Relaxed point defects in SrCaHf2O6 (Pmc21)

Each is one defect in a periodic cell, named by the atoms that it adds and removes. Nearby atoms may have rearranged, and its site needn't be the most stable one. Unless it was free, the lattice is the bulk crystal's, which may come from another functional.

F in place of one O atom (Ca8FHf16O47Sr8, charge -1), loosely relaxed in r2SCAN+rVV10:
80
Lattice="0 11.2901 0 -8.0512 5.645 -5.754 -8.0512 5.645 5.754" pbc="T T T"
Sr -8.076 15.472 -5.567
Sr -8.038 9.871 -5.529
O -9.767 8.213 -4.074
O -9.721 13.898 -4.08
O -6.36 13.898 -4.097
O -6.139 8.188 -4.048
O -7.995 10.206 -2.983
O -8.042 15.979 -2.971
Hf -6.012 4.218 -2.884
Hf -10.065 9.869 -2.896
Hf -5.807 9.862 -2.887
O -12.077 15.005 -2.808
Hf -10.087 15.53 -2.847
O -4.026 3.71 -2.683
Sr -7.985 7.174 -2.691
O -12.077 9.377 -2.69
Sr -8.011 12.684 -2.708
F -4.023 8.837 -2.05
O -5.603 5.883 -1.682
O -2.45 5.882 -1.682
O -10.416 11.548 -1.725
O -5.616 11.519 -1.662
O -2.429 11.521 -1.665
O -13.675 17.207 -1.7
O -10.476 17.209 -1.703
O -1.701 3.052 -1.216
O -9.786 8.741 -1.194
O -6.328 8.707 -1.181
O -1.716 8.705 -1.185
O -6.354 14.34 -1.219
O -14.407 14.362 -1.198
O -9.744 14.361 -1.2
O -14.371 20.028 -1.197
Ca -4.024 4.306 -0.262
Ca -12.076 9.859 -0.27
O -8.024 6.69 -0.156
O -8.055 12.315 -0.075
Hf -10.075 7.063 -0.021
Hf -5.992 7.078 -0.007
Hf -2.058 7.079 -0.007
Hf -14.05 12.7 -0.034
Hf -10.102 12.7 -0.035
Hf -5.996 12.716 -0.004
Hf -2.057 12.715 -0.004
O -12.076 13.185 0.019
Ca -12.081 15.598 -0.048
Hf -14.079 18.353 -0.021
Ca -4.029 9.853 0.057
Sr -8.027 9.825 0.189
O -4.026 13.265 0.202
Sr -8.063 15.517 0.222
O -12.077 18.835 0.223
O -4.024 7.536 0.36
O -13.927 16.709 1.126
O -10.229 16.706 1.12
O -5.677 5.374 1.169
O -2.372 5.373 1.168
O -13.653 11.037 1.174
O -10.501 11.036 1.173
O -5.643 11.07 1.215
O -2.41 11.067 1.211
O -9.744 8.251 1.659
O -6.379 8.253 1.675
O -9.96 13.832 1.704
O -6.338 13.86 1.678
Ca -12.076 12.493 2.503
Ca -4.026 12.682 2.632
Ca -12.076 18.269 2.624
Ca -4.026 7.02 2.688
O -8.061 10.332 2.783
O -8.107 15.855 2.769
Hf -10.091 9.863 2.87
Hf -6.016 9.885 2.908
Hf -10.294 15.507 2.863
Hf -6.038 15.514 2.857
Sr -8.091 7.042 3.049
Sr -8.118 12.818 3.062
O -5.689 5.903 4.03
O -8.078 12.332 5.597
O -8.047 6.673 5.682

F in place of one O atom (Ca20FHf40O119Sr20, charge +1), relaxed in r2SCAN+rVV10:
200
Lattice="8.0512 -11.2901 5.754 -8.0512 -11.2901 5.754 8.0512 -5.645 -11.5079" pbc="T T T"
O 6.334 -8.707 -9.831
O 9.77 -8.706 -9.835
O 8.051 -6.663 -8.716
Hf 5.999 -7.073 -8.63
Sr 8.05 -9.831 -8.43
O 5.625 -11.056 -7.426
O 10.473 -11.051 -7.438
O 5.633 -5.401 -7.437
O 6.329 -13.876 -6.955
O 9.781 -13.888 -6.969
O 6.334 -8.242 -6.953
Ca 4.027 -12.652 -6.039
Ca 12.078 -12.661 -6.025
Ca 4.027 -7.018 -6.003
O 8.048 -15.917 -5.823
Hf 2.054 -15.509 -5.754
Hf 5.998 -15.509 -5.754
Hf 10.107 -15.518 -5.752
Hf 14.048 -15.518 -5.752
O 8.05 -10.289 -5.83
Hf 2.054 -9.875 -5.751
Hf 5.999 -9.875 -5.751
Sr 8.078 -12.76 -5.598
O 4.026 -9.343 -5.555
O 4.026 -3.689 -5.569
O 4.026 -14.971 -5.53
O 12.077 -14.982 -5.538
O 10.477 -17.18 -4.552
O 13.678 -17.18 -4.552
O 10.486 -11.54 -4.56
O 2.42 -5.887 -4.566
O 5.633 -5.887 -4.566
O 2.438 -17.166 -4.54
O 5.614 -17.166 -4.541
O 2.463 -11.543 -4.533
O 5.59 -11.543 -4.534
O 6.334 -19.996 -4.081
O 9.769 -19.997 -4.077
O 1.732 -14.326 -4.064
O 6.321 -14.325 -4.065
O 9.751 -14.334 -4.085
O 1.721 -8.707 -4.078
O 6.332 -8.707 -4.078
Ca 4.025 -15.674 -3.158
Ca 4.026 -21.212 -3.132
Ca 12.077 -21.215 -3.127
Ca 12.077 -15.593 -3.127
Ca 4.026 -9.905 -3.134
Ca 4.026 -4.271 -3.134
O 8.053 -17.953 -2.962
O -0.011 -12.252 -2.979
O 8.064 -12.252 -2.979
Hf 2.046 -18.369 -2.875
Hf 6.007 -18.369 -2.875
Hf 10.105 -18.363 -2.876
Hf 1.923 -12.665 -2.882
Hf 6.129 -12.665 -2.882
Hf 10.131 -12.711 -2.881
Hf 2.053 -7.058 -2.886
Hf 5.999 -7.058 -2.885
Sr 8.054 -21.121 -2.676
O 4.026 -18.878 -2.679
O 12.077 -18.887 -2.674
Sr -0.004 -15.496 -2.69
Sr 8.056 -15.496 -2.69
F 4.027 -13.298 -2.695
O 12.077 -13.263 -2.67
Sr -0.03 -9.767 -2.675
Sr 8.082 -9.767 -2.675
O 4.026 -7.585 -2.686
O 5.631 -22.34 -1.684
O 10.478 -22.346 -1.672
O 2.427 -16.692 -1.683
O 5.625 -16.692 -1.683
O 10.471 -16.691 -1.682
O 2.479 -11.084 -1.676
O 5.574 -11.083 -1.676
O 2.425 -5.399 -1.686
O 6.322 -25.178 -1.214
O 9.773 -25.167 -1.202
O 1.714 -19.527 -1.202
O 6.338 -19.527 -1.202
O 9.77 -19.533 -1.2
O -1.696 -13.872 -1.213
O 1.763 -13.857 -1.221
O 6.292 -13.858 -1.222
O 9.748 -13.872 -1.214
O 1.716 -8.248 -1.219
O 6.336 -8.247 -1.218
O 1.719 -2.586 -1.2
Ca 4.027 -7.018 -0.258
Ca 4.027 -18.312 -0.249
Ca 4.025 -12.638 -0.194
O 8.055 -27.207 -0.068
O 8.053 -21.579 -0.076
O 0.008 -15.91 -0.101
O 8.045 -15.91 -0.1
O 0.003 -10.298 -0.11
O 8.049 -10.298 -0.11
O 0.001 -4.638 -0.089
Hf 2.054 -21.165 -0.003
Hf 5.999 -21.165 -0.003
Hf -2.05 -15.51 -0.008
Hf 2.058 -15.515 -0.005
Hf 5.995 -15.515 -0.005
Hf 10.102 -15.511 -0.008
Hf -2.05 -9.875 -0.004
Hf 2.051 -9.874 -0.006
Hf 6.001 -9.874 -0.006
Hf 2.052 -4.229 -0.005
Sr 8.026 -24.05 0.156
O 4.026 -20.637 0.188
Sr 0 -18.395 0.195
Sr 8.053 -18.395 0.195
O 4.027 -14.969 0.191
Sr 0.001 -12.768 0.225
Sr 8.052 -12.768 0.225
O 4.026 -9.347 0.19
Sr 0.003 -7.111 0.194
Sr -0.001 -1.467 0.199
O 5.618 -22.83 1.194
O 2.432 -17.169 1.192
O 5.621 -17.169 1.191
O -2.422 -11.535 1.198
O 2.425 -11.533 1.201
O 5.627 -11.533 1.201
O -2.424 -5.894 1.194
O 2.426 -5.896 1.188
O 6.352 -25.624 1.669
O 1.734 -19.982 1.666
O 6.318 -19.982 1.666
O -1.717 -14.343 1.672
O 1.716 -14.338 1.666
O 6.337 -14.338 1.666
O 9.77 -14.343 1.671
O -1.71 -8.707 1.669
O 1.714 -8.707 1.661
O 6.338 -8.707 1.661
Ca 4.026 -21.192 2.622
Ca 4.026 -15.558 2.625
Ca -4.025 -9.926 2.619
Ca 4.026 -9.923 2.623
O 0.002 -17.948 2.784
O 8.05 -17.948 2.784
O -0.001 -12.296 2.797
O 8.053 -12.296 2.797
O 0.002 -6.662 2.796
Hf 5.973 -24.001 2.873
Hf 2.057 -18.34 2.873
Hf 5.995 -18.34 2.873
Hf -5.998 -12.706 2.882
Hf -2.052 -12.706 2.882
Hf 2.05 -12.707 2.885
Hf 6.002 -12.707 2.885
Hf -2.051 -7.067 2.867
Hf 2.055 -7.065 2.864
O 4.026 -18.874 3.076
Sr 0.002 -15.469 3.077
Sr 8.051 -15.468 3.077
O -4.025 -13.236 3.075
O 4.026 -13.234 3.067
Sr 0.004 -9.823 3.081
O -4.025 -7.601 3.066
O 4.026 -7.597 3.063
O 2.437 -22.336 4.068
O 5.616 -22.336 4.067
O -2.424 -16.689 4.068
O 2.427 -16.683 4.069
O 5.625 -16.682 4.069
O -5.622 -11.041 4.083
O -2.428 -11.041 4.083
O 2.427 -11.045 4.079
O 5.626 -11.044 4.079
O 1.718 -19.525 4.544
O 6.335 -19.524 4.544
O -1.718 -13.875 4.554
O 1.719 -13.878 4.552
O 6.333 -13.877 4.553
Ca 4.027 -23.942 5.52
Ca 4.027 -18.308 5.502
Ca -4.025 -12.665 5.504
Ca 4.027 -12.663 5.505
Hf 2.052 -21.165 5.75
O 0.001 -15.928 5.665
Hf -2.051 -15.519 5.749
Hf 2.052 -15.518 5.754
Hf 6 -15.518 5.754
O 4.026 -20.636 5.949
Sr -0.002 -18.401 5.949
O -4.025 -14.988 5.954
O 4.026 -14.986 5.955
Sr 0.002 -12.757 5.953
O -2.425 -17.186 6.942
O 2.426 -17.184 6.949
O 2.423 -22.825 6.952
O 1.711 -19.997 7.423
Hf -2.054 -18.356 8.617
Hf 2.052 -18.357 8.622
O 0 -17.953 8.55
Sr -0.002 -21.113 8.835

F in place of one O atom (Ca8FHf16O47Sr8, charge +1), loosely relaxed in HSE06:
80
Lattice="0 11.2901 0 -8.0512 5.645 -5.754 -8.0512 5.645 5.754" pbc="T T T"
Sr -8.081 9.828 -5.601
Sr -8.053 15.452 -5.548
O -9.755 8.251 -4.102
O -6.33 8.261 -4.079
O -9.777 13.894 -4.103
O -6.341 13.882 -4.097
O -8.063 10.321 -2.978
O -8.054 15.908 -2.959
Hf -6.006 4.214 -2.884
Hf -10.126 9.869 -2.884
Hf -6.136 9.913 -2.889
Hf -10.105 15.516 -2.878
O -4.028 3.699 -2.692
Sr -8.06 7.082 -2.694
O -12.078 9.326 -2.685
F -4.026 9.287 -2.715
Sr -8.083 12.799 -2.677
O -12.079 14.983 -2.687
O -5.63 5.871 -1.678
O -2.427 5.87 -1.677
O -13.671 11.523 -1.671
O -10.486 11.526 -1.675
O -5.584 11.485 -1.67
O -2.468 11.486 -1.672
O -13.678 17.165 -1.671
O -10.48 17.166 -1.67
O -1.724 3.025 -1.227
O -9.757 8.692 -1.224
O -6.288 8.712 -1.236
O -1.76 8.708 -1.238
O -14.393 14.333 -1.214
O -9.769 14.335 -1.212
O -6.334 14.314 -1.228
Ca -4.027 4.268 -0.26
Ca -12.074 15.569 -0.271
Ca -12.078 9.925 -0.24
Ca -4.031 9.934 -0.183
O -8.046 6.662 -0.103
O -8.053 12.286 -0.089
Hf -5.996 7.059 -0.012
Hf -2.056 7.059 -0.012
Hf -14.056 12.709 -0.004
Hf -10.102 12.708 -0.005
Hf -6.002 12.7 -0.004
Hf -2.053 12.699 -0.004
Hf -14.056 18.351 -0.008
Hf -10.101 18.353 -0.009
O -4.026 7.602 0.185
Sr -8.052 9.808 0.206
O -12.079 13.245 0.215
O -4.028 13.234 0.202
Sr -8.025 15.474 0.15
O -12.078 18.888 0.184
O -5.621 5.409 1.197
O -2.431 5.407 1.196
O -13.667 11.062 1.216
O -10.491 11.062 1.215
O -5.628 11.056 1.213
O -2.432 11.056 1.213
O -13.65 16.692 1.221
O -10.501 16.692 1.221
O -6.329 8.251 1.649
O -9.765 8.236 1.659
O -9.773 13.906 1.672
O -6.352 13.896 1.651
Ca -4.028 7.02 2.618
Ca -12.079 12.534 2.592
Ca -4.027 12.639 2.628
Ca -12.078 18.307 2.618
O -8.054 10.262 2.796
O -8.04 15.968 2.776
Hf -5.977 4.224 2.869
Hf -10.101 9.859 2.869
Hf -6.001 9.87 2.878
Hf -9.968 15.556 2.867
Sr -8.023 7.156 3.079
Sr -8.046 12.728 3.062
O -6.347 14.336 4.529
O -8.054 6.64 5.667
O -8.058 12.305 5.653

F in place of one O atom (Ca8FHf16O47Sr8, charge -1), relaxed in HSE06:
80
Lattice="0 11.2901 0 -8.0512 5.645 -5.754 -8.0512 5.645 5.754" pbc="T T T"
Sr -8.074 15.472 -5.572
Sr -8.04 9.87 -5.528
O -9.77 8.217 -4.077
O -9.724 13.903 -4.085
O -6.357 13.899 -4.098
O -6.141 8.193 -4.05
O -8.012 10.212 -2.984
O -8.042 15.982 -2.973
Hf -6.017 4.219 -2.882
Hf -10.067 9.87 -2.894
Hf -5.825 9.861 -2.884
O -12.077 15.01 -2.809
Hf -10.082 15.53 -2.847
O -4.026 3.717 -2.692
Sr -7.989 7.177 -2.691
O -12.077 9.379 -2.693
Sr -8.016 12.687 -2.711
F -4.023 8.846 -2.062
O -5.609 5.883 -1.681
O -2.444 5.883 -1.682
O -5.625 11.518 -1.663
O -2.421 11.52 -1.667
O -10.415 11.55 -1.723
O -13.676 17.201 -1.696
O -10.475 17.204 -1.699
O -1.705 3.047 -1.219
O -9.791 8.736 -1.196
O -6.33 8.704 -1.182
O -1.714 8.701 -1.185
O -6.348 14.335 -1.222
O -14.403 14.361 -1.198
O -9.749 14.36 -1.2
O -14.365 20.023 -1.198
Ca -4.024 4.307 -0.261
Ca -12.076 9.856 -0.267
O -8.025 6.688 -0.156
O -8.055 12.315 -0.075
Hf -5.995 7.078 -0.007
Hf -2.056 7.078 -0.007
Hf -14.051 12.7 -0.033
Hf -10.101 12.701 -0.034
Hf -5.998 12.714 -0.002
Hf -2.054 12.714 -0.002
O -12.076 13.18 0.016
Ca -12.08 15.598 -0.04
Hf -10.073 18.35 -0.019
Hf -14.081 18.35 -0.019
Ca -4.029 9.853 0.064
Sr -8.029 9.825 0.183
O -4.026 13.26 0.196
Sr -8.062 15.516 0.224
O -12.077 18.819 0.225
O -4.025 7.534 0.352
O -13.935 16.707 1.136
O -10.221 16.704 1.131
O -5.681 5.376 1.171
O -2.367 5.375 1.171
O -13.657 11.038 1.177
O -10.496 11.038 1.177
O -5.646 11.067 1.214
O -2.407 11.065 1.211
O -9.748 8.251 1.658
O -6.376 8.257 1.67
O -9.958 13.837 1.704
O -6.334 13.864 1.675
Ca -12.076 12.487 2.504
Ca -4.025 12.682 2.636
Ca -12.076 18.274 2.631
Ca -4.026 7.023 2.682
O -8.06 10.334 2.781
O -8.091 15.861 2.768
Hf -10.085 9.864 2.872
Hf -6.021 9.885 2.908
Hf -10.276 15.506 2.868
Hf -6.036 15.515 2.858
Sr -8.086 7.044 3.045
Sr -8.114 12.822 3.063
O -5.69 5.904 4.032
O -8.077 12.33 5.598
O -8.047 6.674 5.682

F in place of one O atom (Ca8FHf16O47Sr8, atomic moments summing to 0.7 μB), relaxed in HSE06:
80
Lattice="0 11.2901 0 -8.0512 5.645 -5.754 -8.0512 5.645 5.754" pbc="T T T"
Sr -8.074 9.847 -5.576
Sr -8.053 15.458 -5.543
O -9.768 8.224 -4.084
O -6.319 8.231 -4.059
O -9.77 13.887 -4.099
O -6.341 13.87 -4.087
O -8.063 10.303 -2.967
O -8.051 15.915 -2.968
Hf -6.005 4.212 -2.885
Hf -10.124 9.869 -2.882
Hf -6.125 9.905 -2.889
Hf -10.102 15.514 -2.878
O -4.027 3.702 -2.69
Sr -8.059 7.089 -2.68
O -12.082 9.334 -2.705
F -4.025 9.28 -2.725
Sr -8.079 12.795 -2.669
O -12.076 14.982 -2.692
O -5.637 5.881 -1.689
O -2.423 5.88 -1.688
O -13.68 11.543 -1.685
O -10.481 11.54 -1.684
O -5.589 11.503 -1.689
O -2.469 11.495 -1.675
O -13.675 17.18 -1.689
O -10.471 17.173 -1.679
O -1.719 3.038 -1.215
O -9.784 8.707 -1.205
O -6.275 8.728 -1.219
O -1.761 8.718 -1.234
O -9.762 14.344 -1.209
O -6.334 14.326 -1.221
O -14.387 14.35 -1.201
O -14.391 19.996 -1.217
Ca -4.027 4.26 -0.252
Ca -12.068 9.899 -0.264
Ca -12.079 15.561 -0.276
Ca -4.03 9.916 -0.187
O -8.05 6.675 -0.109
O -8.052 12.282 -0.106
Hf -5.994 7.063 -0.012
Hf -2.057 7.06 -0.013
Hf -14.051 12.708 -0.001
Hf -10.101 12.71 -0.003
Hf -6.002 12.7 -0.004
Hf -2.052 12.7 -0.001
Hf -14.054 18.35 -0.01
Hf -10.105 18.352 -0.004
O -4.024 7.591 0.197
Sr -8.051 9.811 0.209
O -12.076 13.244 0.217
O -4.028 13.229 0.201
Sr -8.024 15.488 0.165
O -12.08 18.874 0.2
O -5.631 5.398 1.186
O -2.411 5.397 1.186
O -13.666 11.046 1.202
O -5.629 11.043 1.199
O -2.427 11.043 1.203
O -10.483 11.052 1.208
O -13.683 16.671 1.198
O -10.506 16.68 1.214
O -9.768 8.224 1.673
O -6.323 8.238 1.663
O -9.764 13.897 1.675
O -6.356 13.884 1.654
Ca -4.031 7.011 2.603
Ca -12.087 12.528 2.577
Ca -4.014 12.65 2.615
Ca -12.074 18.31 2.606
O -8.051 10.265 2.788
O -8.043 15.975 2.774
Hf -5.98 4.224 2.869
Hf -10.101 9.858 2.872
Hf -5.998 9.873 2.877
Hf -9.976 15.556 2.865
Sr -8.02 7.165 3.09
Sr -8.046 12.734 3.07
O -8.056 12.314 5.637
O -8.052 6.643 5.654
